Relaxed structures from a DFT study of Al on Sc's site at the superlattice intrinsic stacking fault on (111) in Al3Sc (Pm-3m)

They can include metastable forms and reference structures, such as a clean host or a free molecule. Learned potentials proposed many of the starting structures, and made any amorphous part.

A guest at one site (Al91Sc29), relaxed in r2SCAN:
120
Lattice="8.6692 -5.0052 0 0 10.0104 0 -2.8897 -1.6684 23.5511" pbc="T T T"
Sc 5.782 -3.334 1.212
Al 1.447 -0.829 1.211
Al 4.338 -0.83 1.21
Al 7.227 -0.83 1.21
Al 0.003 1.672 1.211
Sc 2.892 1.673 1.21
Al 5.781 1.673 1.209
Al 1.447 4.176 1.21
Al 4.337 4.175 1.209
Al 7.225 4.175 1.207
Sc 0.001 6.679 1.212
Al 2.892 6.678 1.21
Al 7.229 -4.167 3.576
Sc 2.892 -1.664 3.57
Al 5.781 -1.663 3.576
Al 1.449 0.84 3.574
Al 4.337 0.839 3.575
Al 7.226 0.839 3.574
Sc 0.002 3.341 3.57
Al 2.892 3.341 3.575
Sc 5.781 3.341 3.568
Al 1.448 5.843 3.576
Al 4.337 5.843 3.574
Al 0.003 8.349 3.576
Al 4.335 -2.497 5.94
Al 7.231 -2.496 5.94
Sc 0.006 0.006 5.947
Al 2.893 0.002 5.934
Sc 5.781 0.006 5.946
Al 1.446 2.51 5.934
Al 4.341 2.51 5.933
Al 7.226 2.51 5.94
Al 0.003 5.008 5.94
Sc 2.893 5.008 5.946
Al 5.784 5.008 5.94
Al 1.451 7.515 5.94
Sc 5.785 -3.331 8.317
Al 1.462 -0.83 8.292
Al 4.327 -0.831 8.295
Al 7.221 -0.824 8.29
Al 0.01 1.686 8.292
Sc 2.895 1.674 8.309
Al 5.78 1.686 8.291
Al 1.441 4.167 8.295
Al 4.347 4.168 8.291
Al 7.236 4.181 8.291
Sc 0.005 6.681 8.317
Al 2.894 6.671 8.29
Al 7.33 -4.19 10.645
Sc 2.894 -1.718 10.645
Al 5.752 -1.563 10.644
Al 7.126 0.816 10.645
Sc -0.044 3.37 10.645
Sc 5.832 3.37 10.643
Al 1.519 5.768 10.644
Al 4.267 5.769 10.645
Al 0.034 8.447 10.645
Al 1.448 0.839 10.691
Al 4.341 0.837 10.689
Al 2.892 3.346 10.689
Sc 5.78 -3.332 12.949
Sc 0.001 6.677 12.949
Al 2.892 -3.466 12.98
Al -1.326 -0.762 12.98
Al 1.43 -0.761 12.978
Al 4.353 -0.762 12.977
Al 0.053 1.624 12.978
Al 5.732 1.625 12.978
Al 2.89 1.672 13.016
Al -1.559 4.243 12.98
Al 1.514 4.156 12.977
Al 4.27 4.157 12.978
Al 4.349 -4.176 15.309
Al 0.016 -1.672 15.31
Sc 2.89 -1.704 15.318
Al 5.766 -1.672 15.31
Al -1.443 0.854 15.31
Al 1.472 0.853 15.281
Al 4.31 0.853 15.283
Al 2.891 3.311 15.283
Sc -0.034 3.36 15.318
Sc 5.814 3.36 15.32
Al 1.432 5.834 15.31
Al -1.445 5.86 15.309
Al 5.779 -4.997 17.674
Al 1.445 -2.497 17.675
Al 4.339 -2.498 17.674
Sc 0 0.003 17.657
Al 2.891 0.002 17.662
Sc 5.784 0.004 17.657
Al -1.443 2.505 17.675
Al 1.445 2.507 17.662
Al 4.337 2.508 17.662
Al 0.004 5.012 17.674
Sc 2.892 5.012 17.657
Al -1.441 7.508 17.674
Al 2.892 -3.332 20.036
Sc 5.782 -3.332 20.037
Al -1.443 -0.83 20.038
Al 1.448 -0.83 20.031
Al 4.336 -0.83 20.031
Al 0.003 1.674 20.031
Sc 2.893 1.673 20.02
Al 5.782 1.673 20.032
Al -1.443 4.176 20.036
Al 1.447 4.175 20.031
Al 4.337 4.176 20.032
Sc 0.003 6.678 20.037
Al 4.337 -4.167 22.399
Al 0.003 -1.663 22.397
Sc 2.893 -1.665 22.398
Al 5.782 -1.663 22.398
Al -1.441 0.839 22.397
Al 1.449 0.84 22.393
Al 4.336 0.84 22.393
Sc 0.002 3.343 22.398
Al 2.893 3.34 22.393
Sc 5.783 3.342 22.399
Al -1.443 5.844 22.399
Al 1.448 5.844 22.398

A guest at one site (Al91Sc29), relaxed in r2SCAN:
120
Lattice="8.6692 -5.0052 0 0 10.0104 0 -2.8897 -1.6684 23.5511" pbc="T T T"
Sc 5.781 -3.332 1.211
Al 1.446 -0.829 1.207
Al 4.336 -0.829 1.21
Al 7.227 -0.83 1.211
Al 0.002 1.672 1.207
Sc 2.891 1.673 1.211
Al 5.782 1.671 1.212
Al 1.447 4.175 1.21
Al 4.335 4.177 1.212
Al 7.228 4.176 1.207
Sc 0.002 6.678 1.211
Al 2.892 6.678 1.211
Al 7.228 -4.168 3.572
Sc 2.891 -1.664 3.572
Al 5.781 -1.662 3.573
Al 1.445 0.838 3.57
Al 4.338 0.837 3.573
Al 7.226 0.838 3.572
Sc 0.001 3.34 3.572
Al 2.891 3.343 3.573
Sc 5.782 3.341 3.573
Al 1.449 5.843 3.573
Al 4.336 5.844 3.572
Al 0.001 8.348 3.572
Al 4.334 -2.495 5.939
Al 7.229 -2.496 5.936
Sc 0.001 0.004 5.947
Al 2.891 0.001 5.938
Sc 5.781 0.005 5.948
Al 1.444 2.508 5.938
Al 4.34 2.509 5.936
Al 7.224 2.508 5.937
Al 0.003 5.005 5.939
Sc 2.892 5.009 5.948
Al 5.782 5.007 5.937
Al 1.45 7.513 5.936
Sc 5.784 -3.332 8.297
Al 1.454 -0.833 8.297
Al 4.331 -0.832 8.3
Al 7.235 -0.831 8.298
Al 0.003 1.681 8.297
Sc 2.895 1.675 8.296
Al 5.784 1.679 8.293
Al 1.442 4.171 8.3
Al 4.343 4.174 8.293
Al 7.224 4.174 8.297
Sc 0.004 6.68 8.297
Al 2.895 6.686 8.298
Al 7.297 -4.213 10.634
Al 5.781 -1.57 10.631
Al 1.367 0.792 10.631
Al 4.412 0.801 10.633
Al 7.152 0.801 10.635
Al 2.897 3.426 10.633
Al 1.528 5.796 10.631
Al 4.267 5.798 10.635
Al -0.003 8.43 10.634
Sc 2.892 -1.663 10.674
Sc 0.003 3.341 10.674
Sc 5.783 3.342 10.671
Sc 5.781 -3.293 12.933
Sc 2.857 1.653 12.932
Sc 0.036 6.658 12.933
Al 2.916 -3.428 12.987
Al -1.435 -0.825 13.028
Al 1.351 -0.802 12.986
Al 4.408 -0.762 12.986
Al -0.022 1.576 12.986
Al 5.781 1.665 13.028
Al -1.514 4.244 12.987
Al 1.541 4.203 12.986
Al 4.33 4.179 13.028
Al 4.368 -4.198 15.315
Al -0.043 -1.677 15.317
Sc 2.89 -1.665 15.308
Al 5.78 -1.671 15.317
Al -1.477 0.806 15.317
Al 1.453 0.842 15.314
Al 4.349 0.882 15.316
Sc 0 3.34 15.308
Al 2.936 3.33 15.316
Al 1.44 5.846 15.317
Al -1.454 5.887 15.315
Al 5.785 3.343 15.379
Al 5.783 -5.011 17.646
Al 4.349 2.514 17.646
Al -1.451 7.519 17.646
Al 1.441 -2.49 17.67
Al 4.335 -2.508 17.669
Sc 0.028 0.02 17.667
Al 2.903 0.007 17.67
Sc 5.783 -0.023 17.666
Al -1.439 2.498 17.67
Al 1.455 2.516 17.67
Al -0.007 5.013 17.669
Sc 2.869 5.025 17.666
Al 2.895 -3.333 20.034
Sc 5.784 -3.327 20.037
Al -1.44 -0.828 20.019
Al 1.446 -0.829 20.035
Al 4.339 -0.827 20.035
Al 0.003 1.672 20.035
Sc 2.89 1.672 20.038
Al 5.783 1.671 20.018
Al -1.442 4.179 20.034
Al 1.45 4.176 20.035
Al 4.336 4.178 20.018
Sc 0.008 6.677 20.037
Al 4.339 -4.165 22.398
Al 0.003 -1.662 22.396
Sc 2.894 -1.662 22.397
Al 5.783 -1.661 22.398
Al -1.441 0.839 22.396
Al 1.446 0.838 22.4
Al 4.34 0.838 22.396
Sc 0.005 3.342 22.397
Al 2.893 3.344 22.396
Sc 5.783 3.342 22.378
Al -1.441 5.845 22.398
Al 1.451 5.844 22.398

A guest at one site (Al91Sc29), relaxed in r2SCAN:
120
Lattice="8.6692 -5.0052 0 0 10.0104 0 -2.8897 -1.6684 23.5511" pbc="T T T"
Sc 5.782 -3.332 1.213
Al 1.448 -0.83 1.209
Al 4.337 -0.83 1.209
Al 7.227 -0.83 1.212
Al 0.003 1.674 1.209
Sc 2.892 1.673 1.196
Al 5.783 1.673 1.209
Al 1.447 4.176 1.209
Al 4.338 4.176 1.209
Al 7.228 4.176 1.212
Sc 0.003 6.679 1.213
Al 2.892 6.679 1.212
Al 7.229 -4.167 3.571
Sc 2.892 -1.664 3.57
Al 5.782 -1.662 3.573
Al 1.447 0.839 3.566
Al 4.338 0.839 3.569
Al 7.226 0.839 3.572
Sc 0.002 3.341 3.57
Al 2.892 3.342 3.569
Sc 5.782 3.342 3.57
Al 1.449 5.843 3.573
Al 4.337 5.843 3.572
Al 0.002 8.349 3.571
Al 4.336 -2.496 5.932
Al 7.229 -2.496 5.931
Sc 0.003 0.005 5.942
Al 2.893 0.002 5.931
Sc 5.781 0.005 5.947
Al 1.446 2.509 5.931
Al 4.339 2.508 5.93
Al 7.226 2.508 5.932
Al 0.003 5.008 5.932
Sc 2.892 5.009 5.947
Al 5.782 5.009 5.932
Al 1.45 7.513 5.931
Sc 5.785 -3.331 8.291
Al 1.454 -0.832 8.286
Al 4.331 -0.833 8.29
Al 7.236 -0.832 8.289
Al 0.004 1.68 8.286
Sc 2.894 1.674 8.291
Al 5.784 1.683 8.288
Al 1.441 4.172 8.29
Al 4.346 4.172 8.288
Al 7.224 4.174 8.289
Sc 0.005 6.681 8.291
Al 2.895 6.687 8.289
Al 7.295 -4.206 10.633
Al 5.781 -1.582 10.633
Al 1.38 0.8 10.633
Al 4.408 0.798 10.632
Al 7.157 0.798 10.633
Al 2.893 3.423 10.632
Al 1.517 5.802 10.633
Al 4.267 5.804 10.633
Al 0.002 8.426 10.633
Sc 2.89 -1.661 10.652
Sc 0.004 3.338 10.652
Sc 5.786 3.344 10.652
Al 2.89 -3.415 12.981
Sc 5.778 -3.331 12.962
Al -1.367 -0.786 12.988
Al 1.371 -0.785 12.988
Al 4.406 -0.787 12.979
Al 0.003 1.584 12.988
Al 5.784 1.59 12.98
Sc 2.895 1.675 12.961
Al -1.515 4.216 12.981
Al 1.519 4.214 12.979
Al 4.266 4.219 12.98
Sc 0.001 6.674 12.962
Al 4.352 -4.174 15.328
Sc 2.914 -1.681 15.302
Al 5.794 -1.676 15.33
Al 4.317 0.829 15.329
Al 2.874 3.329 15.329
Sc 5.753 3.325 15.301
Sc -0.001 3.369 15.302
Al -1.441 5.861 15.328
Al 1.443 5.861 15.33
Al -0.001 -1.636 15.366
Al -1.42 0.822 15.366
Al 1.422 0.824 15.361
Al 5.831 -4.999 17.677
Al 1.422 -2.456 17.68
Al 4.338 -2.499 17.68
Al 0.003 0.005 17.68
Al 2.842 0.004 17.679
Sc 5.782 0.004 17.667
Al -1.418 2.464 17.68
Al 1.421 2.464 17.679
Al 4.334 2.506 17.68
Al 0.002 5.011 17.68
Sc 2.892 5.01 17.667
Al -1.417 7.555 17.677
Al 2.881 -3.332 20.035
Al -1.421 -0.817 19.999
Al 1.428 -0.816 20.001
Al 4.332 -0.818 20.036
Al 0.005 1.649 20.001
Al 5.795 1.672 20.035
Al -1.448 4.166 20.035
Al 1.454 4.166 20.036
Al 4.343 4.188 20.035
Sc 5.755 -3.316 20.053
Sc 2.921 1.69 20.053
Sc 0.003 6.647 20.053
Al 4.338 -4.167 22.402
Al 0.004 -1.667 22.387
Sc 2.897 -1.664 22.399
Al 5.784 -1.662 22.401
Al -1.444 0.842 22.387
Al 1.452 0.841 22.389
Al 4.339 0.838 22.402
Sc 0.004 3.346 22.399
Al 2.893 3.343 22.402
Sc 5.781 3.341 22.398
Al -1.443 5.845 22.402
Al 1.45 5.845 22.401

A guest at one site (Al91Sc29), relaxed in r2SCAN:
120
Lattice="8.6692 -5.0052 0 0 10.0104 0 -2.8897 -1.6684 23.5511" pbc="T T T"
Sc 5.783 -3.328 1.21
Al 1.449 -0.829 1.212
Al 4.337 -0.828 1.209
Al 7.23 -0.828 1.211
Al 0.003 1.674 1.212
Sc 2.892 1.673 1.209
Al 5.784 1.668 1.197
Al 1.448 4.175 1.209
Al 4.334 4.18 1.197
Al 7.232 4.179 1.196
Sc 0.006 6.677 1.21
Al 2.895 6.68 1.211
Sc 5.782 3.342 3.55
Al 7.23 -4.167 3.57
Sc 2.894 -1.663 3.569
Al 5.783 -1.66 3.574
Al 1.451 0.841 3.574
Al 4.34 0.837 3.571
Al 7.226 0.838 3.57
Sc 0.005 3.343 3.569
Al 2.892 3.345 3.571
Al 1.451 5.843 3.574
Al 4.336 5.844 3.57
Al 0.004 8.35 3.57
Al 4.337 -2.497 5.934
Al 7.23 -2.497 5.933
Sc 0.003 0.005 5.948
Al 2.893 0.004 5.932
Sc 5.782 0.005 5.947
Al 1.447 2.509 5.932
Al 4.34 2.509 5.926
Al 7.224 2.51 5.929
Al 0.003 5.009 5.934
Sc 2.893 5.01 5.947
Al 5.783 5.006 5.929
Al 1.449 7.515 5.933
Sc 5.785 -3.332 8.296
Al 1.458 -0.832 8.287
Al 4.331 -0.833 8.289
Al 7.236 -0.832 8.287
Al 0.005 1.684 8.287
Sc 2.895 1.675 8.294
Al 5.784 1.682 8.286
Al 1.441 4.173 8.289
Al 4.346 4.173 8.286
Al 7.22 4.172 8.288
Sc 0.004 6.68 8.296
Al 2.895 6.688 8.287
Al 7.301 -4.208 10.632
Al 5.78 -1.579 10.633
Al 1.382 0.801 10.639
Al 4.403 0.8 10.637
Al 7.154 0.799 10.633
Al 2.892 3.418 10.637
Al 1.519 5.8 10.633
Al 4.267 5.801 10.633
Al 0.004 8.432 10.632
Sc 2.894 -1.666 10.651
Sc 0.002 3.344 10.651
Sc 5.785 3.343 10.65
Al 2.892 -3.416 12.979
Sc 5.78 -3.333 12.958
Al -1.374 -0.79 12.977
Al 1.377 -0.789 12.982
Al 4.405 -0.79 12.981
Al 0.002 1.592 12.982
Al 5.781 1.592 12.982
Sc 2.891 1.672 12.984
Al -1.515 4.217 12.979
Al 1.516 4.215 12.981
Al 4.267 4.216 12.982
Sc 0.001 6.677 12.958
Al 4.343 -4.164 15.322
Al 0 -1.676 15.324
Sc 2.889 -1.67 15.319
Al 5.778 -1.675 15.324
Al -1.455 0.843 15.324
Al 1.449 0.84 15.338
Al 4.332 0.838 15.34
Sc -0.005 3.342 15.319
Al 2.889 3.338 15.34
Sc 5.782 3.341 15.319
Al -1.437 5.848 15.322
Al 1.436 5.847 15.324
Al 5.766 -5 17.682
Al 1.438 -2.489 17.683
Al 4.343 -2.488 17.683
Sc -0.029 -0.013 17.654
Al 2.89 0.03 17.717
Sc 5.81 -0.014 17.655
Al -1.44 2.494 17.683
Al 1.468 2.492 17.717
Al 4.311 2.492 17.72
Al 0.014 5.01 17.683
Sc 2.89 5.043 17.655
Al -1.45 7.498 17.682
Al 2.892 -3.333 20.038
Sc 5.782 -3.332 20.042
Al -1.442 -0.83 20.038
Al 1.471 -0.787 20.036
Al 4.316 -0.788 20.038
Al 0.051 1.672 20.036
Al 2.89 1.672 20.031
Al 5.734 1.669 20.037
Al 1.473 4.137 20.038
Al 4.309 4.136 20.037
Al -1.444 4.176 20.038
Sc 0.003 6.678 20.042
Al 4.344 -4.176 22.397
Al 0.017 -1.661 22.396
Sc 2.894 -1.695 22.409
Al 5.771 -1.661 22.396
Al -1.433 0.85 22.396
Al 1.471 0.852 22.355
Al 4.317 0.854 22.358
Al 2.895 3.316 22.358
Sc -0.023 3.359 22.409
Sc 5.812 3.359 22.41
Al 1.444 5.834 22.396
Al -1.448 5.855 22.397

A guest at one site (Al91Sc29), relaxed in r2SCAN:
120
Lattice="8.6692 -5.0052 0 0 10.0104 0 -2.8897 -1.6684 23.5511" pbc="T T T"
Sc 5.756 -3.315 1.221
Al 1.429 -0.817 1.174
Al 4.332 -0.819 1.206
Al 7.222 -0.839 1.207
Al 0.004 1.651 1.174
Sc 2.92 1.689 1.223
Al 5.796 1.674 1.208
Al 1.454 4.166 1.206
Al 4.345 4.187 1.208
Al 7.249 4.188 1.17
Sc 0.004 6.647 1.221
Al 2.882 6.679 1.207
Al 7.226 -4.164 3.559
Sc 2.897 -1.665 3.568
Al 5.785 -1.66 3.573
Al 1.45 0.841 3.558
Al 4.342 0.837 3.574
Al 7.226 0.84 3.571
Sc 0.004 3.346 3.568
Al 2.893 3.347 3.574
Sc 5.782 3.342 3.568
Al 1.452 5.845 3.573
Al 4.338 5.842 3.571
Al 0.005 8.345 3.559
Al 4.339 -2.497 5.934
Al 7.229 -2.496 5.931
Sc 0.004 0.005 5.928
Al 2.895 0.004 5.931
Sc 5.785 0.006 5.945
Al 1.448 2.509 5.931
Al 4.344 2.512 5.933
Al 7.227 2.508 5.931
Al 0.004 5.011 5.934
Sc 2.895 5.012 5.945
Al 5.783 5.009 5.931
Al 1.45 7.514 5.931
Sc 5.785 -3.331 8.293
Al 1.455 -0.831 8.283
Al 4.331 -0.832 8.289
Al 7.236 -0.832 8.288
Al 0.005 1.68 8.283
Sc 2.895 1.675 8.296
Al 5.785 1.685 8.286
Al 1.442 4.172 8.289
Al 4.349 4.173 8.286
Al 7.221 4.173 8.284
Sc 0.005 6.68 8.293
Al 2.894 6.688 8.288
Al 7.297 -4.208 10.628
Al 5.783 -1.581 10.63
Al 1.374 0.797 10.63
Al 4.41 0.798 10.63
Al 7.157 0.799 10.63
Al 2.894 3.425 10.63
Al 1.519 5.804 10.63
Al 4.268 5.804 10.63
Al 0.001 8.429 10.628
Sc 2.892 -1.663 10.654
Sc 0.003 3.341 10.654
Sc 5.783 3.342 10.652
Al 2.894 -3.416 12.98
Sc 5.781 -3.331 12.957
Al -1.378 -0.792 12.983
Al 1.373 -0.789 12.981
Al 4.407 -0.786 12.979
Al 0 1.588 12.981
Al 5.782 1.596 12.984
Sc 2.89 1.672 12.956
Al -1.514 4.22 12.98
Al 1.52 4.215 12.979
Al 4.271 4.214 12.984
Sc 0.003 6.677 12.957
Al 4.345 -4.163 15.323
Al -0.001 -1.675 15.326
Sc 2.887 -1.666 15.316
Al 5.778 -1.674 15.321
Al -1.454 0.842 15.326
Al 1.45 0.84 15.319
Al 4.327 0.842 15.325
Sc -0.002 3.339 15.316
Al 2.89 3.331 15.325
Sc 5.779 3.34 15.345
Al -1.436 5.849 15.323
Al 1.436 5.846 15.321
Al 5.78 -4.993 17.694
Al 1.442 -2.499 17.678
Al 4.335 -2.501 17.677
Sc 0.004 0.005 17.666
Al 2.892 0.003 17.677
Sc 5.78 0 17.666
Al -1.446 2.503 17.678
Al 1.446 2.508 17.677
Al 4.331 2.504 17.695
Al -0.001 5.01 17.677
Sc 2.887 5.011 17.666
Al -1.437 7.507 17.694
Al 2.905 -3.336 20.042
Sc 5.78 -3.298 20.032
Al 1.436 -0.841 20.041
Al 4.331 -0.817 20.042
Al -0.013 1.669 20.041
Sc 2.861 1.655 20.029
Al -1.44 4.189 20.042
Al 1.455 4.165 20.042
Sc 0.031 6.659 20.032
Al -1.468 -0.844 20.084
Al 5.781 1.699 20.08
Al 4.359 4.162 20.08
Al 4.362 -4.205 22.401
Al -0.046 -1.666 22.401
Sc 2.893 -1.663 22.398
Al 5.782 -1.663 22.4
Al -1.469 0.798 22.401
Al 1.448 0.839 22.401
Al 4.364 0.882 22.398
Sc 0.003 3.342 22.398
Al 2.943 3.343 22.398
Al 5.782 3.342 22.409
Al 1.448 5.844 22.4
Al -1.464 5.885 22.401
